Relaxed structures: In0.4375Ga0.5625As/In0.4375Al0.5625As0.375P0.625 on GaAs(001)

Each layer is strained to the substrate's lattice, and an alloy is one quasirandom cell.

A superlattice of the two layers (Al14As31Ga14In20P17), relaxed in r2SCAN:
96
Lattice="7.9917 0 0 0 7.9917 0 0 0 35.4141" pbc="T T T"
Ga 3.983 4.014 0.714
In 0.015 7.971 0.736
Ga 3.973 7.974 0.738
In 7.99 4.013 0.795
As 5.899 0.003 2.275
As 5.864 3.996 2.277
As 2.117 4.078 2.259
As 2.089 7.911 2.277
Ga 5.928 2.008 3.721
Ga 2.056 5.982 3.747
Ga 5.939 5.988 3.704
In 2.047 2.01 3.8
As 7.98 5.92 5.079
As 7.861 2.09 5.204
As 4.013 5.997 5.222
As 4.119 1.99 5.349
Ga 4.032 4.032 6.69
Ga 7.939 4.045 6.665
Ga 4.045 7.951 6.702
In 7.95 7.962 6.7
As 1.999 4.001 8.037
As 2.112 0.004 8.141
As 5.974 4.103 8.171
As 5.884 7.894 8.273
In 2.083 2.029 9.748
In 2.068 5.97 9.745
Ga 5.93 5.975 9.749
In 5.93 2.027 9.758
As 7.889 6.001 11.147
As 0.012 1.987 11.273
As 4.107 5.971 11.397
As 4.008 2.011 11.526
In 7.948 4.036 12.818
Ga 4.043 4.03 12.91
Ga 4.045 7.949 12.888
In 7.943 7.946 12.854
As 2.06 4.11 14.31
As 2.081 7.871 14.327
As 5.937 3.995 14.458
As 5.911 7.987 14.488
In 2 2.003 15.811
Ga 5.975 2.013 15.905
Ga 2.011 5.98 15.851
Ga 5.979 5.973 15.901
As 3.971 5.897 17.297
As 0.019 5.988 17.31
As 7.925 1.994 17.393
As 4.048 2.09 17.377
Al 0.015 4.012 18.793
Al 3.967 4.014 18.84
Al 7.974 7.968 18.783
In 3.983 7.965 18.855
P 5.998 4.023 20.065
P 1.98 4.006 20.216
P 6.11 7.968 20.198
As 1.856 7.979 20.369
In 6.03 2.039 21.639
Al 1.965 2.086 21.664
Al 1.962 5.902 21.706
In 6.028 5.953 21.692
P 3.896 2.019 23.019
P 0.104 2.127 23.122
P 3.899 5.967 23.071
P 0.095 5.862 23.173
In 0.055 0.016 24.542
In 3.928 0.017 24.571
Al 0.002 3.973 24.59
In 3.983 3.971 24.636
P 6.122 3.893 26.021
As 6.006 0.099 26.131
As 1.86 3.995 26.16
As 1.973 7.988 26.286
Al 1.92 2.036 27.615
Al 6.094 2.081 27.554
In 6.085 5.917 27.562
Al 1.913 5.953 27.624
As 4.011 2.146 28.876
P 0.009 2.021 29.043
As 3.909 5.86 28.983
P 0.101 5.979 29.142
Al 0.019 0.024 30.411
In 3.99 0.036 30.385
Al 0.055 3.978 30.465
Al 3.962 3.97 30.487
P 5.996 3.98 31.692
P 6.088 0.016 31.756
P 2.02 3.972 31.909
As 1.926 0.021 31.972
In 5.979 5.979 33.235
In 5.979 2.014 33.287
Al 2.023 5.939 33.31
Al 2.021 2.052 33.353
P 0.081 5.964 34.632
P 0.089 2.024 34.685
P 3.916 1.999 34.812
P 3.93 5.993 34.764
